Relaxed point defects in AgC3O5N5 (P21/c)

Each is one defect in a periodic cell, named by the atoms that it adds and removes. Nearby atoms may have rearranged, and its site needn't be the most stable one. Unless it was free, the lattice is the bulk crystal's, which may come from another functional.

One interstitial H atom (Ag8C24HN40O40, charge +1), loosely relaxed in r2SCAN:
113
Lattice="0 -10.1827 0 10.09 -5.0914 -0.0049 -3.345 0 13.9262" pbc="T T T"
O 7.797 -11.063 0.074
O 7.772 -6.055 0.072
N 4.702 -10.694 0.155
O 2.331 -4.174 0.152
N 4.726 -5.618 0.283
O 9.04 -14.489 0.431
O 8.924 -9.217 0.438
N 8.078 -10.065 0.809
N 8.138 -5.093 0.812
C 5.176 -11.236 1.338
C 5.232 -6.16 1.452
Ag 0.899 -9.643 1.775
H 1.092 -6.392 1.785
Ag 0.754 -3.736 1.772
N 4.457 -12.193 1.882
C 7.394 -10.003 2.01
N 4.513 -7.097 2.031
C 7.493 -4.974 2.031
C 6.304 -10.941 2.194
C 6.379 -5.865 2.277
O 1.457 -6.957 2.517
O 8.985 -13.604 2.845
O 8.761 -8.361 2.883
O 1.103 -1.65 2.934
N 7.976 -14.327 3.03
O 5.065 -12.499 3.048
N 7.848 -9.213 3.054
N 6.204 -11.725 3.24
O 5.135 -7.378 3.198
N 6.29 -6.616 3.347
N 2.269 -9.251 3.647
N 0.691 -6.719 3.635
O -0.245 -5.931 3.555
N 2.145 -4.109 3.736
O 3.37 -10.04 3.916
O 3.323 -4.841 3.859
O 7.369 -14.325 4.137
N 0.511 -1.601 4.07
O 7.321 -9.371 4.189
O -0.435 -0.804 4.255
C 2.173 -8.404 4.641
C 1.087 -7.439 4.704
C 2.075 -3.353 4.802
N 3.976 -4.539 5.005
Ag 7.499 -11.89 5.087
N 3.955 -9.693 5.084
C 0.963 -2.454 5.05
Ag 7.59 -6.785 5.22
C 3.253 -8.685 5.558
C 3.251 -3.617 5.598
N 0.307 -7.404 5.886
O -0.53 -6.503 6.086
N 0.297 -2.566 6.26
O -0.59 -1.759 6.63
O 0.527 -8.338 6.695
N 3.701 -8.128 6.743
N 3.747 -3.059 6.765
O 6.088 -11.688 6.994
O 6.092 -6.749 7.027
O 0.632 -3.547 6.99
N 3.054 -7.101 7.096
N 3.047 -12.266 7.163
O 7.484 -13.327 7.385
O 7.331 -8.512 7.443
N 6.504 -12.618 7.752
N 6.425 -7.715 7.788
C 3.516 -11.702 8.335
C 3.509 -6.574 8.296
Ag -0.748 -8.39 8.787
N 2.775 -5.633 8.849
C 5.828 -12.787 8.936
N 2.753 -10.795 8.907
Ag -0.859 -3.424 8.872
C 5.731 -7.802 8.978
C 4.673 -11.938 9.164
C 4.623 -6.886 9.165
O 7.243 -14.421 9.727
O -0.558 -0.926 9.737
O 7.137 -9.412 9.846
N 6.265 -13.664 9.923
N 6.178 -8.619 10.009
O -0.647 -6.055 10.007
O 3.357 -5.36 10.035
O 3.361 -10.478 10.07
N 4.549 -11.185 10.227
N 4.5 -6.131 10.229
N 0.571 -8.701 10.578
O 1.729 -7.95 10.764
N 0.402 -3.587 10.788
N -1.164 -0.963 10.84
O 1.578 -2.852 10.896
O 5.635 -13.669 11.013
O -2.155 -1.712 11.013
O 5.581 -8.537 11.116
N -1.241 -6.084 11.118
O -2.228 -6.833 11.31
C 0.434 -9.444 11.649
C -0.691 -10.331 11.862
N 2.31 -8.232 11.947
C 0.341 -4.344 11.856
N 2.243 -3.154 12.031
Ag 5.843 -10.989 12.139
Ag 5.868 -5.902 12.075
C -0.769 -5.242 12.122
C 1.561 -9.156 12.509
C 1.528 -4.079 12.634
N -1.344 -10.248 13.072
N -1.384 -5.15 13.347
O -2.232 -0.881 13.441
N 2.027 -9.692 13.697
O -1.001 -9.294 13.837
O -2.264 -5.96 13.761
N 2.049 -4.626 13.794

One interstitial H atom (Ag8C24HN40O40, charge -1), loosely relaxed in r2SCAN:
113
Lattice="0 -10.1827 0 10.09 -5.0914 -0.0049 -3.345 0 13.9262" pbc="T T T"
O 7.773 -11.16 0.061
N 4.75 -5.631 0.125
N 4.71 -10.69 0.174
O 7.695 -6.255 0.169
O 9.021 -14.701 0.378
O 9.012 -9.388 0.424
N 8.113 -10.181 0.798
N 8.068 -5.233 0.822
C 5.195 -6.166 1.263
C 5.174 -11.221 1.363
N 4.792 -7.378 1.614
Ag 0.858 -9.464 1.806
Ag 0.865 -4.292 1.836
N 4.406 -12.114 1.947
C 7.443 -10.064 1.998
C 7.396 -4.944 1.978
C 6.309 -10.936 2.215
C 6.066 -5.543 2.341
O 8.95 -13.553 2.686
O 8.908 -8.49 2.828
O 5.345 -7.656 2.799
O 1.155 -6.764 2.832
H 5.508 -4.686 2.758
O 1.159 -1.681 2.837
N 7.93 -14.26 2.904
N 7.933 -9.258 3.017
O 4.987 -12.379 3.139
N 6.16 -11.649 3.303
N 6.133 -6.623 3.313
N 2.233 -9.195 3.696
N 2.137 -4.13 3.76
O 3.405 -9.921 3.873
N 0.539 -6.719 3.93
N 0.522 -1.595 3.926
O 7.365 -14.227 4.048
O 3.282 -4.895 3.961
O 7.373 -9.334 4.143
O -0.443 -5.958 4.099
O -0.431 -0.795 4.061
C 2.121 -8.422 4.748
C 2.035 -3.338 4.798
N 4.02 -9.596 5.031
C 0.992 -7.539 4.954
Ag 7.481 -6.828 5.006
C 0.928 -2.417 4.967
Ag 7.558 -11.956 5.122
N 3.891 -4.572 5.124
C 3.273 -8.665 5.587
C 3.167 -3.609 5.654
N 0.212 -2.497 6.141
N 0.32 -7.637 6.155
O -0.723 -1.715 6.446
O -0.589 -6.845 6.509
N 3.742 -8.111 6.765
N 3.649 -3.045 6.819
O 0.673 -8.591 6.917
O 0.555 -3.437 6.931
O 6.05 -11.812 7.01
O 6.132 -6.724 7.04
N 2.983 -12.215 7.193
N 3.056 -7.121 7.162
O 7.32 -13.549 7.431
O 7.326 -8.52 7.443
N 6.406 -12.759 7.779
N 6.447 -7.694 7.793
C 3.53 -6.573 8.341
C 3.478 -11.663 8.36
Ag -0.835 -8.413 8.8
Ag -0.842 -3.4 8.831
N 2.765 -10.707 8.917
N 2.804 -5.625 8.895
C 5.736 -12.851 8.982
C 5.764 -7.777 8.995
C 4.627 -11.942 9.191
C 4.664 -6.857 9.192
O -0.598 -11.041 9.741
O 7.164 -14.445 9.832
O -0.527 -5.977 9.814
O 7.161 -9.39 9.859
N 6.198 -13.667 10.009
N 6.204 -8.595 10.023
O 3.393 -10.403 10.074
O 3.408 -5.326 10.065
N 4.543 -11.166 10.242
N 4.558 -6.089 10.249
N 0.524 -8.652 10.64
N 0.463 -3.504 10.689
O 1.689 -7.909 10.806
N -1.131 -6.043 10.926
O 1.565 -2.69 10.866
N -1.168 -0.942 10.864
O -2.144 -1.714 11.037
O 5.61 -13.594 11.121
O 5.609 -8.515 11.134
O -2.097 -6.833 11.084
C 0.426 -9.424 11.693
C 0.392 -4.272 11.746
C -0.682 -10.334 11.893
C -0.697 -5.21 11.939
N 2.313 -8.225 11.961
Ag 5.896 -11.046 12.12
N 2.192 -2.954 12.057
Ag 5.85 -5.994 12.192
C 1.582 -9.162 12.524
C 1.508 -3.94 12.615
N -1.334 -10.276 13.111
N -1.383 -5.135 13.135
O -2.251 -5.97 13.497
O -2.177 -0.942 13.483
N 2.072 -9.724 13.688
N 1.947 -4.468 13.794
O -1.023 -9.3 13.862
O -1.089 -4.152 13.886

One interstitial H atom (Ag8C24HN40O40, atomic moments summing to 0.7 μB), loosely relaxed in r2SCAN:
113
Lattice="0 -10.1827 0 10.09 -5.0914 -0.0049 -3.345 0 13.9262" pbc="T T T"
O 7.753 -11.087 0.041
O 7.774 -5.988 0.051
N 4.691 -10.682 0.184
N 4.7 -5.58 0.197
O 8.997 -14.391 0.429
O 8.979 -9.31 0.429
N 8.087 -10.117 0.79
N 8.106 -5.013 0.797
C 5.168 -11.218 1.365
C 5.187 -6.117 1.376
Ag 0.836 -9.315 1.808
Ag 0.828 -4.189 1.786
N 4.438 -12.157 1.929
N 4.468 -7.063 1.941
C 7.416 -10.02 1.995
C 7.431 -4.913 1.997
C 6.307 -10.926 2.204
C 6.328 -5.826 2.214
O 8.849 -13.483 2.837
O 8.835 -8.413 2.835
O 1.23 -6.751 2.796
O 1.056 -1.63 2.771
N 7.884 -14.267 3.013
N 7.877 -9.201 3.017
O 5.046 -12.443 3.098
O 5.083 -7.356 3.106
N 6.198 -11.682 3.268
N 6.233 -6.591 3.273
N 2.2 -4.019 3.627
N 2.107 -9.202 3.715
O 3.236 -9.982 3.817
O 3.359 -4.771 3.801
N 0.592 -6.65 3.873
N 0.487 -1.56 3.895
O -0.355 -5.847 4.009
O 7.288 -14.329 4.124
O 7.299 -9.277 4.136
O -0.481 -0.785 4.085
C 2.086 -3.266 4.693
C 2.063 -8.444 4.78
C 0.98 -7.48 4.94
C 0.971 -2.37 4.912
N 3.927 -9.711 4.962
N 3.961 -4.483 4.976
Ag 7.499 -11.874 5.091
Ag 7.55 -6.758 5.147
C 3.225 -3.549 5.538
C 3.246 -8.752 5.586
N 0.242 -7.503 6.093
N 0.315 -2.465 6.124
O -0.693 -6.72 6.374
O -0.56 -1.652 6.505
N 3.804 -8.213 6.694
N 3.696 -3.016 6.726
O 0.65 -3.445 6.865
O 6.069 -11.798 7.008
O 0.609 -8.396 6.962
N 3.025 -12.2 7.117
O 6.16 -6.599 7.069
O 7.332 -13.549 7.415
O 7.384 -8.399 7.357
H 1.979 -7.607 7.365
N 3.001 -7.402 7.381
N 6.416 -12.76 7.762
N 6.497 -7.607 7.765
C 3.494 -11.666 8.304
C 3.49 -6.726 8.462
Ag -0.891 -8.476 8.824
Ag -0.784 -3.369 8.759
N 2.761 -10.728 8.865
C 5.733 -12.867 8.957
C 5.828 -7.762 8.959
N 2.73 -5.815 9.03
C 4.62 -11.963 9.161
C 4.705 -6.884 9.209
O 7.244 -9.407 9.734
O 7.145 -14.478 9.81
O -0.551 -6.039 9.801
O -0.599 -0.94 9.802
N 6.271 -8.639 9.932
N 6.189 -13.683 9.985
O 3.352 -10.453 10.049
N 4.499 -11.217 10.231
N 4.624 -6.079 10.239
O 3.419 -5.424 10.151
N 0.503 -8.711 10.623
N 0.528 -3.59 10.626
O 1.66 -7.955 10.781
O 1.686 -2.837 10.799
N -1.153 -6.078 10.909
N -1.181 -0.998 10.922
O 5.661 -8.628 11.039
O 5.606 -13.599 11.099
O -2.124 -6.851 11.096
O -2.143 -1.777 11.118
C 0.397 -9.45 11.699
C 0.415 -4.34 11.694
C -0.715 -10.347 11.928
C -0.702 -5.235 11.914
N 2.271 -8.229 11.952
N 2.287 -3.122 11.973
Ag 5.875 -11 12.082
Ag 5.893 -5.918 12.112
C 1.54 -9.155 12.532
C 1.551 -4.053 12.54
N -1.384 -10.226 13.129
N -1.381 -5.112 13.11
O -2.287 -5.898 13.481
O -2.29 -0.83 13.505
N 2.019 -9.686 13.715
N 2.029 -4.585 13.725
O -1.036 -4.136 13.848
O -1.036 -9.25 13.866
